Relaxed crystal structures

WAs2 (C2/m), no spin, relaxed in r2SCAN+rVV10:
{"group": "C2/m", "cell": {"a": 9.055, "b": 3.332, "c": 7.693, "beta": 119.39}, "sites": [["W", "4i", 0.1527, 0, 0.2014], ["As", "4i", 0.1448, 0, 0.5317], ["As", "4i", 0.4033, 0, 0.1072]]}
